Relaxed crystal structures

YCoTiI7 (C2), relaxed in r2SCAN+U+rVV10:
{"group": "C2", "cell": {"a": 15.775, "b": 11.063, "c": 10.843, "beta": 116.8}, "sites": [["Y", "4c", 0.2462, 0, 0.2523], ["Co", "4c", 0.0958, 0.4418, 0.8805], ["Ti", "4c", 0.0759, 0.0795, 0.352], ["I", "2a", 0, 0.5336, 0], ["I", "2b", 0, 0.9445, 0.5], ["I", "4c", 0.0723, 0.6181, 0.7048], ["I", "4c", 0.0772, 0.8595, 0.208], ["I", "4c", 0.0808, 0.2524, 0.7222], ["I", "4c", 0.1331, 0.2205, 0.1753], ["I", "4c", 0.2201, 0.9389, 0.9625], ["I", "4c", 0.2251, 0.5363, 0.4578]]}

YCoTiI7 (P-1), relaxed in r2SCAN+U+rVV10:
{"group": "P-1", "cell": {"a": 7.977, "b": 8.031, "c": 14.202, "alpha": 88.5, "beta": 91.14, "gamma": 119.59}, "sites": [["Co", "1a", 0, 0, 0], ["Co", "1d", 0.5, 0, 0], ["Ti", "1c", 0, 0.5, 0], ["Ti", "1e", 0.5, 0.5, 0], ["Y", "2i", 0.3335, 0.668, 0.4981], ["I", "2i", 0.1661, 0.3195, 0.1189], ["I", "2i", 0.6664, 0.3232, 0.1206], ["I", "2i", 0.1712, 0.8354, 0.1142], ["I", "2i", 0.6709, 0.8404, 0.1133], ["I", "2i", 0.3669, 0.0081, 0.3806], ["I", "2i", -0.0028, 0.3761, 0.3789], ["I", "2i", 0.6267, 0.6292, 0.3786]]}

YCoTiI7 (C2/m), relaxed in r2SCAN+U+rVV10:
{"group": "C2/m", "cell": {"a": 7.196, "b": 29.595, "c": 6.864, "beta": 88.93}, "sites": [["Y", "4g", 0.5, 0.0716, 0], ["Co", "4g", 0, 0.1427, 0], ["Ti", "4g", 0.5, 0.2148, 0], ["I", "4i", 0.3341, 0, 0.2616], ["I", "8j", 0.8402, 0.0778, 0.2422], ["I", "8j", 0.3194, 0.1461, 0.2481], ["I", "8j", 0.8369, 0.2128, 0.2342]]}

YCoTiI7 (C2/m), relaxed in r2SCAN+U+rVV10:
{"group": "C2/m", "cell": {"a": 7.303, "b": 29.533, "c": 7.064, "beta": 88.34}, "sites": [["Co", "4i", 0.3193, 0, -0.1282], ["Y", "4g", 0, 0.1394, 0], ["Ti", "4g", 0.5, 0.2132, 0], ["I", "4i", 0.3363, 0, 0.2394], ["I", "8j", 0.8358, 0.0712, 0.2727], ["I", "8j", 0.3292, 0.1451, 0.2424], ["I", "8j", 0.825, 0.2154, 0.2425]]}

YCoTiI7 (C2/m), relaxed in r2SCAN+U+rVV10:
{"group": "C2/m", "cell": {"a": 7.175, "b": 29.029, "c": 6.874, "beta": 89.43}, "sites": [["Y", "4g", 0.5, 0.0734, 0], ["Ti", "4g", 0, 0.1514, 0], ["Co", "4g", 0.5, 0.2249, 0], ["I", "4i", 0.336, 0, 0.2603], ["I", "8j", 0.8436, 0.0788, 0.2421], ["I", "8j", 0.3236, 0.1495, 0.2444], ["I", "8j", 0.8214, 0.2155, 0.24]]}

YCoTiI7 (P-1), relaxed in r2SCAN+U+rVV10:
{"group": "P-1", "cell": {"a": 7.303, "b": 15.282, "c": 6.961, "alpha": 90.37, "beta": 89.72, "gamma": 104.78}, "sites": [["Y", "2i", 0.5688, 0.1449, 0.0113], ["Ti", "2i", 0.1552, 0.286, -0.0129], ["Co", "2i", 0.0578, 0.4398, -0.1283], ["I", "2i", 0.3388, -0.0036, 0.2574], ["I", "2i", 0.9232, 0.1523, 0.2356], ["I", "2i", 0.2404, 0.1475, -0.2451], ["I", "2i", 0.4675, 0.2896, 0.2434], ["I", "2i", 0.8291, 0.2859, -0.2556], ["I", "2i", 0.0569, 0.4227, 0.2552], ["I", "2i", 0.3802, 0.422, -0.2439]]}

YCoTiI7 (P-1), relaxed in r2SCAN+U+rVV10:
{"group": "P-1", "cell": {"a": 7.196, "b": 15.186, "c": 9.996, "alpha": 57.89, "beta": 69.16, "gamma": 103.75}, "sites": [["Y", "2i", 0.5699, 0.1436, 0.0002], ["Ti", "2i", 0.1416, 0.2861, 0.0001], ["Co", "2i", 0.7174, 0.4337, -0.0005], ["I", "2i", 0.1512, 0.8868, 0.2618], ["I", "2i", 0.7362, 0.0418, 0.2491], ["I", "2i", 0.588, 0.7424, 0.2517], ["I", "2i", 0.3071, 0.1904, 0.2459], ["I", "2i", 0.0141, 0.5984, 0.2454], ["I", "2i", 0.8782, 0.3344, 0.2272], ["I", "2i", 0.4482, 0.4707, 0.2265]]}

YCoTiI7 (P2/c), relaxed in r2SCAN+U+rVV10:
{"group": "P2/c", "cell": {"a": 6.847, "b": 59.089, "c": 7.22, "beta": 89.4}, "sites": [["Y", "2e", 0, 0.0191, 0.25], ["Y", "2e", 0, 0.0923, 0.25], ["Y", "2e", 0, 0.1305, 0.75], ["Y", "2e", 0, 0.203, 0.75], ["Ti", "2e", 0, 0.2395, 0.25], ["Ti", "2e", 0, 0.2757, 0.75], ["Ti", "2e", 0, 0.3115, 0.25], ["Ti", "2e", 0, 0.3465, 0.75], ["Co", "2e", 0, 0.3816, 0.25], ["Co", "2e", 0, 0.4154, 0.75], ["Co", "2e", 0, 0.4494, 0.25], ["Co", "2e", 0, 0.4831, 0.75], ["I", "4g", 0.2558, 0.0177, 0.5847], ["I", "4g", 0.2541, 0.0557, 0.0818], ["I", "4g", 0.2559, 0.0938, 0.5847], ["I", "4g", 0.2555, 0.1291, 0.0846], ["I", "4g", 0.2556, 0.167, 0.5811], ["I", "4g", 0.2506, 0.2052, 0.086], ["I", "4g", 0.2515, 0.2408, 0.5793], ["I", "4g", 0.2406, 0.2758, 0.0824], ["I", "4g", 0.2447, 0.3112, 0.5831], ["I", "4g", 0.2365, 0.3477, 0.0867], ["I", "4g", 0.2325, 0.3821, 0.5771], ["I", "4g", 0.2265, 0.4155, 0.0806], ["I", "4g", 0.2278, 0.4494, 0.5818], ["I", "4g", 0.2282, 0.4831, 0.0823]]}

YCoTiI7 (P-3), relaxed in r2SCAN+U+rVV10:
{"group": "P-3", "cell": {"a": 7.243, "c": 47.767}, "sites": [["Y", "2d", "1/3", "2/3", -0.0001], ["Y", "2c", 0, 0, 0.1476], ["Y", "2d", "2/3", "1/3", 0.1475], ["Ti", "2c", 0, 0, 0.2926], ["Ti", "2d", "1/3", "2/3", 0.2927], ["Ti", "2d", "2/3", "1/3", 0.2926], ["Co", "2c", 0, 0, 0.432], ["Co", "2d", "1/3", "2/3", 0.432], ["Co", "2d", "2/3", "1/3", 0.432], ["I", "6g", 0.3334, -0.0005, 0.0376], ["I", "6g", 0.6672, 0.0003, 0.11], ["I", "6g", 0.3336, 0.0002, 0.1851], ["I", "6g", 0.6656, -0.0004, 0.2578], ["I", "6g", 0.334, 0.0002, 0.3275], ["I", "6g", 0.6667, 0, 0.4003], ["I", "6g", 0.3333, 0, 0.4637]]}

YCoTiI7 (P-1), relaxed in r2SCAN+U+rVV10:
{"group": "P-1", "cell": {"a": 11.098, "b": 11.022, "c": 6.867, "alpha": 89.97, "beta": 89.31, "gamma": 120.13}, "sites": [["Y", "2i", 0.1391, 0.4108, 0.0054], ["Co", "2i", 0.2912, 0.8791, 0.0024], ["Ti", "2i", 0.4224, 0.2765, 0.0017], ["I", "2i", 0.1961, 0.2341, 0.2653], ["I", "2i", 0.3333, 0.6755, 0.2349], ["I", "2i", 0.4838, 0.0926, 0.234], ["I", "2i", 0.6115, 0.5229, 0.2491], ["I", "2i", 0.7542, 0.9548, 0.2368], ["I", "2i", 0.8936, 0.374, 0.2517], ["I", "2i", 0.0648, 0.8141, 0.2472]]}

YCoTiI7 (C2/m), relaxed in r2SCAN+U+rVV10:
{"group": "C2/m", "cell": {"a": 7.232, "b": 29.518, "c": 6.657, "beta": 89.7}, "sites": [["Y", "4g", 0.5, 0.0722, 0], ["Ti", "4g", 0, 0.1495, 0], ["Co", "4h", 0.5, 0.2163, 0.5], ["I", "4i", 0.3307, 0, 0.2611], ["I", "8j", 0.84, 0.0782, 0.2466], ["I", "8j", 0.3288, 0.1468, 0.2606], ["I", "8j", 0.8225, 0.2189, 0.2625]]}

YCoTiI7 (P-1), relaxed in r2SCAN+U+rVV10:
{"group": "P-1", "cell": {"a": 7.368, "b": 8.047, "c": 13.295, "alpha": 90.3, "beta": 106.21, "gamma": 90.9}, "sites": [["Y", "2i", 0.2104, 0.4275, 0.4246], ["Co", "2i", 0.1715, 0.1204, 0.9541], ["Ti", "2i", 0.0733, 0.155, 0.15], ["I", "2i", 0.0582, 0.5348, 0.7907], ["I", "2i", 0.0853, 0.7522, 0.4982], ["I", "2i", 0.2154, 0.0212, 0.7816], ["I", "2i", 0.1976, 0.8387, 0.0676], ["I", "2i", 0.3359, 0.108, 0.3506], ["I", "2i", 0.3603, 0.3368, 0.0818], ["I", "2i", 0.4859, 0.3789, 0.6399]]}
